Relaxed structures: Fm-3m BaSe(100) on R-3m KNdTe2(10-14)

2 cells of BaSe(100) on 1 of KNdTe2(10-14), with [011] along [1-210]; the film is strained by +3.7% and −1.7% in the plane and −0.1% along its normal. The learned potential PET-MAD placed the film on the substrate, for up to three pairs of terminations. DFT then relaxed up to 6 Å on each side of the interface, with the rest of the substrate held and the rest of the film rigid, and the same atoms of each slab alone.

The interface (12 Ba, 7 K, 7 Nd, 12 Se and 14 Te atoms), relaxed in r2SCAN+rVV10:
52
Lattice="4.5956 0 0 0 9.6962 0 0 0 53.76" pbc="T T F"
Te 2.303 8.787 6.823
K 0.006 6.153 6.992
Nd 0.003 1.187 7.234
Te 2.299 3.461 7.15
Te 4.595 1.319 10.365
Nd 2.298 3.588 10.386
K 2.298 8.402 10.376
Te 4.591 5.808 10.517
Te 2.298 3.623 13.642
K 0 0.984 13.783
Nd 0 5.832 13.783
Te 2.298 8.041 13.923
Te 0 5.801 16.973
K 2.298 3.162 17.114
Nd 2.298 8.01 17.114
Te 0 0.523 17.254
Te 2.298 7.979 20.304
Nd 0 0.492 20.445
K 0 5.34 20.445
Te 2.298 2.701 20.585
Te 4.591 0.528 23.642
K 2.294 7.569 23.731
Nd 2.293 2.739 23.776
Te 4.59 4.921 23.959
Te 2.289 2.791 27.002
K 4.586 0.131 27.133
Te 2.288 7.188 27.104
Nd 4.586 5.041 27.195
Se 4.583 4.996 30.26
Ba 2.285 2.537 30.436
Se 4.583 0.175 30.511
Ba 2.285 7.495 30.468
Ba 4.581 0.179 33.741
Se 2.283 2.623 33.728
Ba 4.581 5.021 33.701
Se 2.283 7.424 33.745
Se 4.58 0.176 37.022
Ba 2.282 2.6 37.022
Se 4.58 5.024 37.022
Ba 2.282 7.448 37.022
Ba 4.58 0.176 40.322
Se 2.282 2.6 40.322
Ba 4.58 5.024 40.322
Se 2.282 7.448 40.322
Se 4.58 0.181 43.624
Ba 2.286 2.605 43.63
Se 4.58 5.029 43.624
Ba 2.286 7.453 43.63
Ba 4.583 0.179 46.843
Ba 4.583 5.027 46.843
Se 2.283 2.605 46.868
Se 2.283 7.453 46.868

The strained slab of Fm-3m BaSe(100) alone (12 Ba and 12 Se atoms), relaxed in r2SCAN+rVV10:
24
Lattice="4.5956 0 0 0 9.6962 0 0 0 30.24" pbc="T T F"
Se 4.577 0.197 6.92
Ba 2.281 2.615 6.949
Se 4.578 5.044 6.922
Ba 2.283 7.464 6.95
Ba 4.576 0.194 10.165
Se 2.278 2.62 10.171
Ba 4.576 5.041 10.164
Se 2.278 7.468 10.172
Se 4.575 0.191 13.474
Ba 2.277 2.615 13.474
Se 4.575 5.039 13.474
Ba 2.277 7.463 13.474
Ba 4.575 0.191 16.773
Se 2.277 2.615 16.773
Ba 4.575 5.039 16.773
Se 2.277 7.463 16.773
Se 4.575 0.196 20.075
Ba 2.281 2.62 20.082
Se 4.575 5.044 20.075
Ba 2.281 7.468 20.082
Ba 4.578 0.194 23.294
Se 2.279 2.62 23.32
Ba 4.578 5.042 23.294
Se 2.279 7.468 23.32
